Relaxed surfaces of SrIrO3 (C2/c)

Miller indices refer to the conventional cell with roughly a = 5.6 Å, b = 9.6 Å, c = 14.3 Å, beta = 92.9°. A slab's termination, or an adsorbate's site, needn't be the most stable one. Unless it was free, the lattice is the bulk crystal's, which may come from another functional.

A (021) slab with CO added as an adsorbate (1 C, 24 Ir, 73 O and 24 Sr atoms), relaxed in RPBE with the first 77 atoms held:
122
Lattice="5.6821 0 0 -1.8292 30.4249 0 0 0 24.6907" pbc="T T F"
O 1.78 14.094 6.946
O 3.703 29.389 6.948
Sr -0.637 14.347 7.015
Sr 1.27 29.615 7.025
Ir -1.295 23.585 7.153
O 0.463 24.157 7.162
O 2.946 24.776 7.173
O 4.148 21.723 7.268
O 2.153 6.596 7.528
Sr 1.54 21.325 7.514
Sr 5.13 6.65 7.673
O 4.017 8.906 7.711
Sr 2.205 11.725 7.724
O 4.968 11.842 7.665
O 1.209 27.111 7.66
O 1.37 3.872 7.804
O 1.163 9.484 7.846
O 3.304 19.082 7.766
Sr 4.024 27.102 7.766
O 3.907 4.289 7.91
O 3.554 16.102 7.931
O 0.652 16.547 7.948
O 0.165 19.396 7.88
O 1.662 0.936 7.978
O 4.439 1.406 7.993
Ir -0.952 17.654 8.033
Ir 2.828 2.521 8.059
Ir 1.48 25.2 8.596
Ir -0.459 9.965 8.657
Ir 1.93 15.152 8.672
Ir -1.82 30.409 8.695
Ir 2.391 5.253 8.793
Ir 4.364 20.397 8.838
O 2.984 13.576 9.317
O -0.765 28.816 9.326
O 0.221 14.333 9.47
O 2.147 29.545 9.47
Ir 4.79 12.611 9.606
Ir 1.034 27.824 9.606
O 0.601 5.77 9.709
O 3.72 10.853 9.732
O 2.528 20.982 9.709
O -0.035 26.065 9.732
O 2.612 3.437 9.846
O 4.539 18.65 9.846
O 0.59 11.264 9.872
O 2.517 26.476 9.872
Sr 5.453 3.395 9.971
O 3.519 6.544 10.006
Sr 2.348 8.718 10.036
Sr 1.698 18.607 9.971
O -0.236 21.756 10.006
Sr -1.408 23.93 10.036
O -0.137 8.603 10.203
O 1.79 23.815 10.203
O 0.321 0.871 10.571
O 2.247 16.084 10.571
Sr 2.805 0.86 10.774
Sr -0.95 16.073 10.774
Ir 5.225 6.815 11.095
Ir 1.469 22.027 11.095
Sr 1.962 12.769 11.417
Sr 3.889 27.981 11.417
O 4.447 12.758 11.619
O 0.691 27.97 11.619
O 4.904 5.026 11.987
O 1.149 20.239 11.987
Sr 2.42 4.911 12.154
O 1.248 7.085 12.184
Sr 4.996 10.234 12.22
Sr 4.346 20.124 12.154
O 3.175 22.298 12.184
Sr 1.241 25.447 12.22
O 4.177 2.365 12.318
O 2.155 10.192 12.344
O 0.422 17.578 12.318
O 4.082 25.404 12.344
O 3.022 17.988 12.404
O 1.049 2.825 12.489
O 4.177 7.803 12.534
O 0.44 23.081 12.501
Ir -0.003 1.043 12.572
Ir 1.938 16.265 12.558
O 0.843 14.555 12.766
O 2.752 29.714 12.802
O 1.793 0.035 12.862
O 3.736 15.317 12.908
Ir 2.348 8.395 13.378
Ir 4.801 13.664 13.42
Ir -1.371 23.589 13.397
Ir 1.505 18.867 13.512
Ir 1 28.855 13.504
Ir 5.194 3.646 13.608
O 0.287 12.027 13.698
O 3.042 12.772 13.892
Ir 3.86 26.319 14.132
O 2.245 27.424 14.205
O -0.655 27.902 14.21
O 2.792 24.549 14.281
Sr 2.676 1.725 14.432
O 0.878 9.306 14.407
Ir 1.981 11.035 14.371
O -0.106 19.351 14.359
O -0.36 24.973 14.387
O 5.488 1.729 14.525
O 3.436 9.617 14.513
O 1.778 16.994 14.508
Sr 4.576 17.094 14.461
O 2.704 19.94 14.456
Sr 1.571 22.17 14.527
Sr 5.134 7.438 14.736
O -1.131 22.243 14.658
O 2.551 7.059 14.948
O 3.726 4.023 15.042
O 0.511 4.688 15.053
Ir 2.285 5.209 15.06
Sr 1.77 14.393 15.101
O -0.692 14.554 15.179
Sr 3.598 29.648 15.178
O 1.149 29.861 15.254
C 1.903 11.426 16.145
O 1.868 11.673 17.293

A (021) slab with CO added as an adsorbate (1 C, 24 Ir, 73 O and 24 Sr atoms), relaxed in RPBE with the first 77 atoms held:
122
Lattice="5.6821 0 0 -1.8292 30.4249 0 0 0 24.6907" pbc="T T F"
O 1.78 14.094 6.946
O 3.703 29.389 6.948
Sr -0.637 14.347 7.015
Sr 1.27 29.615 7.025
Ir -1.295 23.585 7.153
O 0.463 24.157 7.162
O 2.946 24.776 7.173
O 4.148 21.723 7.268
O 2.153 6.596 7.528
Sr 1.54 21.325 7.514
Sr 5.13 6.65 7.673
O 4.017 8.906 7.711
Sr 2.205 11.725 7.724
O 4.968 11.842 7.665
O 1.209 27.111 7.66
O 1.37 3.872 7.804
O 1.163 9.484 7.846
O 3.304 19.082 7.766
Sr 4.024 27.102 7.766
O 3.907 4.289 7.91
O 3.554 16.102 7.931
O 0.652 16.547 7.948
O 0.165 19.396 7.88
O 1.662 0.936 7.978
O 4.439 1.406 7.993
Ir -0.952 17.654 8.033
Ir 2.828 2.521 8.059
Ir 1.48 25.2 8.596
Ir -0.459 9.965 8.657
Ir 1.93 15.152 8.672
Ir -1.82 30.409 8.695
Ir 2.391 5.253 8.793
Ir 4.364 20.397 8.838
O 2.984 13.576 9.317
O -0.765 28.816 9.326
O 0.221 14.333 9.47
O 2.147 29.545 9.47
Ir 4.79 12.611 9.606
Ir 1.034 27.824 9.606
O 0.601 5.77 9.709
O 3.72 10.853 9.732
O 2.528 20.982 9.709
O -0.035 26.065 9.732
O 2.612 3.437 9.846
O 4.539 18.65 9.846
O 0.59 11.264 9.872
O 2.517 26.476 9.872
Sr 5.453 3.395 9.971
O 3.519 6.544 10.006
Sr 2.348 8.718 10.036
Sr 1.698 18.607 9.971
O -0.236 21.756 10.006
Sr -1.408 23.93 10.036
O -0.137 8.603 10.203
O 1.79 23.815 10.203
O 0.321 0.871 10.571
O 2.247 16.084 10.571
Sr 2.805 0.86 10.774
Sr -0.95 16.073 10.774
Ir 5.225 6.815 11.095
Ir 1.469 22.027 11.095
Sr 1.962 12.769 11.417
Sr 3.889 27.981 11.417
O 4.447 12.758 11.619
O 0.691 27.97 11.619
O 4.904 5.026 11.987
O 1.149 20.239 11.987
Sr 2.42 4.911 12.154
O 1.248 7.085 12.184
Sr 4.996 10.234 12.22
Sr 4.346 20.124 12.154
O 3.175 22.298 12.184
Sr 1.241 25.447 12.22
O 4.177 2.365 12.318
O 2.155 10.192 12.344
O 0.422 17.578 12.318
O 4.082 25.404 12.344
O 1.051 2.833 12.493
O 2.991 18.064 12.474
O 0.498 23.098 12.5
Ir 0.006 1.049 12.576
O 4.179 7.823 12.558
Ir 1.926 16.293 12.592
O 0.833 14.552 12.778
O 2.776 29.719 12.799
O 1.811 0.044 12.877
O 3.714 15.295 12.88
Ir -1.345 23.634 13.254
Ir 2.32 8.444 13.362
Ir 4.776 13.705 13.52
Ir 1.493 18.889 13.529
Ir 1.037 28.866 13.519
Ir 5.199 3.662 13.601
Ir 1.971 11.2 14.154
O 0.369 12.313 14.244
O -0.906 21.605 14.2
Ir 3.923 26.358 14.159
O 2.306 27.462 14.243
O 0.841 9.472 14.31
O 3.153 12.748 14.252
O 2.857 24.6 14.289
O -0.587 27.912 14.256
Sr 2.691 1.748 14.437
O 3.389 9.759 14.431
O -0.322 24.94 14.369
O 5.497 1.746 14.526
Sr 4.556 17.063 14.487
O 1.731 17.03 14.551
O -0.33 19.488 14.637
O 2.411 20.144 14.552
Sr 1.649 22.548 14.698
Sr 5.106 7.607 14.773
O 2.511 7.133 14.945
O 3.72 4.08 15.015
O 0.524 4.698 15.04
Ir 2.279 5.27 15.048
C -0.441 20.761 15.106
Sr 1.672 14.501 15.185
Sr 3.629 29.67 15.186
O -0.757 14.752 15.259
O 1.189 29.89 15.26
O -0.042 21.104 16.236

A (021) slab with Cl added as an adsorbate (1 Cl, 24 Ir, 72 O and 24 Sr atoms), relaxed in RPBE with the first 77 atoms held:
121
Lattice="5.6821 0 0 -1.8292 30.4249 0 0 0 24.6907" pbc="T T F"
O 1.78 14.094 6.946
O 3.703 29.389 6.948
Sr -0.637 14.347 7.015
Sr 1.27 29.615 7.025
Ir -1.295 23.585 7.153
O 0.463 24.157 7.162
O 2.946 24.776 7.173
O 4.148 21.723 7.268
O 2.153 6.596 7.528
Sr 1.54 21.325 7.514
Sr 5.13 6.65 7.673
O 4.017 8.906 7.711
Sr 2.205 11.725 7.724
O 4.968 11.842 7.665
O 1.209 27.111 7.66
O 1.37 3.872 7.804
O 1.163 9.484 7.846
O 3.304 19.082 7.766
Sr 4.024 27.102 7.766
O 3.907 4.289 7.91
O 3.554 16.102 7.931
O 0.652 16.547 7.948
O 0.165 19.396 7.88
O 1.662 0.936 7.978
O 4.439 1.406 7.993
Ir -0.952 17.654 8.033
Ir 2.828 2.521 8.059
Ir 1.48 25.2 8.596
Ir -0.459 9.965 8.657
Ir 1.93 15.152 8.672
Ir -1.82 30.409 8.695
Ir 2.391 5.253 8.793
Ir 4.364 20.397 8.838
O 2.984 13.576 9.317
O -0.765 28.816 9.326
O 0.221 14.333 9.47
O 2.147 29.545 9.47
Ir 4.79 12.611 9.606
Ir 1.034 27.824 9.606
O 0.601 5.77 9.709
O 3.72 10.853 9.732
O 2.528 20.982 9.709
O -0.035 26.065 9.732
O 2.612 3.437 9.846
O 4.539 18.65 9.846
O 0.59 11.264 9.872
O 2.517 26.476 9.872
Sr 5.453 3.395 9.971
O 3.519 6.544 10.006
Sr 2.348 8.718 10.036
Sr 1.698 18.607 9.971
O -0.236 21.756 10.006
Sr -1.408 23.93 10.036
O -0.137 8.603 10.203
O 1.79 23.815 10.203
O 0.321 0.871 10.571
O 2.247 16.084 10.571
Sr 2.805 0.86 10.774
Sr -0.95 16.073 10.774
Ir 5.225 6.815 11.095
Ir 1.469 22.027 11.095
Sr 1.962 12.769 11.417
Sr 3.889 27.981 11.417
O 4.447 12.758 11.619
O 0.691 27.97 11.619
O 4.904 5.026 11.987
O 1.149 20.239 11.987
Sr 2.42 4.911 12.154
O 1.248 7.085 12.184
Sr 4.996 10.234 12.22
Sr 4.346 20.124 12.154
O 3.175 22.298 12.184
Sr 1.241 25.447 12.22
O 4.177 2.365 12.318
O 2.155 10.192 12.344
O 0.422 17.578 12.318
O 4.082 25.404 12.344
O 3.007 17.972 12.408
O 1.05 2.825 12.495
O 0.441 23.081 12.501
Ir -0.003 1.043 12.574
O 4.184 7.804 12.563
Ir 1.927 16.244 12.57
O 0.844 14.529 12.794
O 2.753 29.715 12.802
O 1.795 0.039 12.867
O 3.738 15.302 12.88
Ir 2.333 8.398 13.379
Ir 4.791 13.664 13.44
Ir -1.369 23.589 13.397
Ir 1.498 18.861 13.517
Ir 1.001 28.856 13.505
Ir 5.194 3.65 13.604
O 0.282 12.066 13.777
O 3.094 12.751 13.977
Ir 3.86 26.319 14.133
O 2.242 27.421 14.202
O -0.656 27.902 14.208
Ir 1.981 11.062 14.253
O 2.793 24.547 14.282
Sr 2.679 1.729 14.436
O 0.868 9.369 14.373
O -0.111 19.343 14.359
O 2.712 19.925 14.449
O -0.36 24.973 14.388
O 5.485 1.73 14.526
O 3.389 9.672 14.504
O 1.764 16.995 14.503
Sr 4.549 17.08 14.464
Sr 1.58 22.168 14.523
O -1.131 22.239 14.654
Sr 5.083 7.573 14.832
O 3.717 4.042 15.025
O 0.512 4.682 15.049
O 2.524 7.083 14.961
Ir 2.275 5.229 15.057
Sr 1.715 14.279 15.25
O -0.725 14.614 15.164
Sr 3.6 29.65 15.179
O 1.152 29.861 15.255
Cl 1.813 11.668 16.572

A (110) slab (18 Ir, 54 O and 18 Sr atoms, net moment 17.5 μB), relaxed in r2SCAN with the first 40 atoms held:
90
Lattice="5.5463 0 0 -0.4267 14.2126 0 0 0 29.9026" pbc="T T F"
O 1.314 8.301 12.148
O 4.035 8.212 12.187
O -0.196 10.627 12.373
Ir 2.625 6.859 12.534
Sr 2.584 10.414 12.496
Ir 2.412 13.965 12.534
Sr 2.667 3.303 12.572
O 5.447 3.09 12.696
O 3.936 5.416 12.92
O 1.216 5.505 12.881
O 4.48 0.341 13.529
O 1.788 1.032 13.628
O 2.173 12.476 13.828
Ir 5.404 4.594 14.057
Sr -0.343 12.46 14.072
Sr -0.127 8.198 14.223
Ir 0.059 1.85 14.26
O 2.665 7.399 14.467
O 4.19 3.183 14.929
O 1.2 3.39 14.929
O 1.344 10.079 14.974
O 3.899 10.287 14.974
O -0.122 6.07 15.435
Ir 2.484 11.619 15.643
Sr 2.67 5.271 15.68
Sr 2.887 1.009 15.831
Ir 2.685 8.875 15.846
O 0.37 0.994 16.074
O 0.756 12.438 16.274
O 3.61 13.128 16.373
O 1.328 7.964 17.021
O 4.153 8.053 16.982
O 2.643 10.379 17.207
Sr -0.124 10.166 17.33
Sr -0.041 3.056 17.406
Ir -0.082 6.611 17.368
Ir -0.295 13.717 17.368
O 2.739 2.842 17.53
O 4.054 5.257 17.715
O 1.229 5.168 17.755
O 2.64 3.334 7.816
O 1.088 5.551 7.815
Sr 0.013 2.993 7.969
O 3.513 6.196 7.951
Ir 5.246 6.658 8.277
O 1.406 1.02 8.847
O 4.174 1.114 8.764
Ir 2.513 4.887 9.089
O 0.024 8.26 9.137
O 5.095 12.757 9.152
Sr 2.319 13.181 9.28
Ir 2.767 2.197 9.424
Sr 2.579 8.523 9.414
O 3.976 3.735 10.003
O 1.348 3.508 10.108
O 4.043 10.313 10.143
O 1.124 10.547 10.182
O 2.532 6.378 10.543
Ir -0.349 11.837 10.735
Sr -0.019 1.115 10.969
Sr -0.157 5.462 10.958
Ir -0.125 9.133 10.978
O 2.994 1.246 11.19
O 3.463 12.673 11.387
O 0.755 13.319 11.574
O 1.733 0.136 18.487
O 4.627 0.82 18.458
O 4.958 12.297 18.748
Sr 2.473 12.189 18.771
Ir 2.688 4.33 18.894
Sr 2.745 7.814 19.129
Ir 2.924 1.679 19.154
O -0.105 7.289 19.248
O 1.453 2.974 19.768
O 4.125 3.233 19.753
O 1.1 10.246 19.771
O 4.061 9.89 19.928
O 2.616 5.587 20.256
Sr 0.229 0.938 20.517
Ir -0.344 11.454 20.63
Sr 5.367 5.441 20.689
Ir 0.003 8.722 20.69
O 3.139 0.88 20.998
O 1.501 7.868 21.384
Ir 2.439 13.337 21.533
O 4.294 7.622 21.577
O 0.663 12.886 21.618
O 3.793 12.161 21.926
Sr 2.86 9.703 22.123
O -0.024 10.117 22.089

A (111) slab (18 Ir, 54 O and 18 Sr atoms, net moment 15.3 μB), relaxed in r2SCAN with the first 35 atoms held:
90
Lattice="5.5463 0 0 2.2809 15.247 0 0 0 29.1671" pbc="T T F"
O 5.373 6.64 11.958
Sr 2.58 7.475 11.979
Ir 5.12 13.479 12.206
Sr 5.378 4.237 12.433
O 2.586 5.072 12.455
O 4.881 11.657 12.961
Sr 2.364 11.565 13.187
O 4.051 9.021 13.288
O 6.761 13.722 13.337
O 5.447 1.347 13.417
Sr 2.667 1.588 13.368
O 6.607 9.217 13.354
O 4.069 14.346 13.65
Ir 5.393 7.603 13.733
O 3.936 3.481 14.368
O 1.216 3.578 14.359
Ir 5.192 10.269 14.411
Ir 2.625 4.972 14.459
Ir 2.34 14.922 14.508
O 4.035 6.365 14.559
O 1.314 6.463 14.55
Ir 5.404 2.341 15.186
O 3.463 10.845 15.269
O 5.35 8.597 15.501
O 4.19 0.727 15.565
O 1.2 0.923 15.631
Sr 2.584 8.356 15.55
O 6.317 11.469 15.582
Sr 5.168 13.626 15.731
O 2.651 13.534 15.957
O 2.665 4.872 16.464
Sr 5.419 5.707 16.485
Ir 2.412 11.712 16.712
Sr 2.67 2.469 16.94
O 5.424 3.304 16.961
O 4.256 0.991 8.445
O 2.205 13.211 8.394
Ir 2.397 15.054 8.442
O 1.833 0.409 8.483
Sr 5.112 12.728 8.545
O 2.628 3.136 8.863
Sr 5.331 3.28 8.921
O 6.736 10.68 8.918
O 3.744 10.826 9.045
O 1.253 7.824 9.418
Ir 2.503 9.213 9.37
Ir 2.859 1.433 9.865
O 0.966 5.095 9.941
O 3.923 5.38 9.87
Ir 5.35 6.706 9.983
Ir 2.336 11.94 9.953
O 4.029 8.194 10.14
Ir 2.571 4.133 10.598
O 6.134 12.671 10.701
O 1.429 2.45 11.011
O 3.981 2.738 11.007
Sr 5.252 10.112 11.026
O 2.464 10.272 11.075
O 3.506 13.197 11.054
O 3.064 0.05 11.391
Sr 0.041 0.069 11.39
O 2.249 9.861 17.509
O 3.849 7.44 17.737
Sr 5.284 9.942 17.766
O 1.211 7.194 17.866
O 4.09 12.048 17.858
O 5.109 14.875 17.909
Sr 2.254 14.963 17.882
Ir 2.687 5.839 18.241
O 6.925 12.551 18.234
O 1.647 4.289 18.903
O 4.434 5.004 18.928
Ir 2.491 8.428 18.905
O 1.005 1.595 19.014
Ir 5.495 3.307 18.951
O 3.799 2.205 19.064
Ir 5.216 13.216 19.118
Ir 2.673 0.627 19.699
O 3.901 9.341 19.799
Sr 5.275 7.17 19.945
O 6.683 9.254 19.918
O 2.639 6.769 20.043
O 3.761 14.278 20.027
Sr 2.591 11.428 20.054
O 6.372 14.542 20.125
O 5.29 11.867 20.365
Sr 2.901 3.727 20.807
O 5.477 3.379 20.903
Sr 5.57 0.951 21.231
O 2.532 1.421 21.479
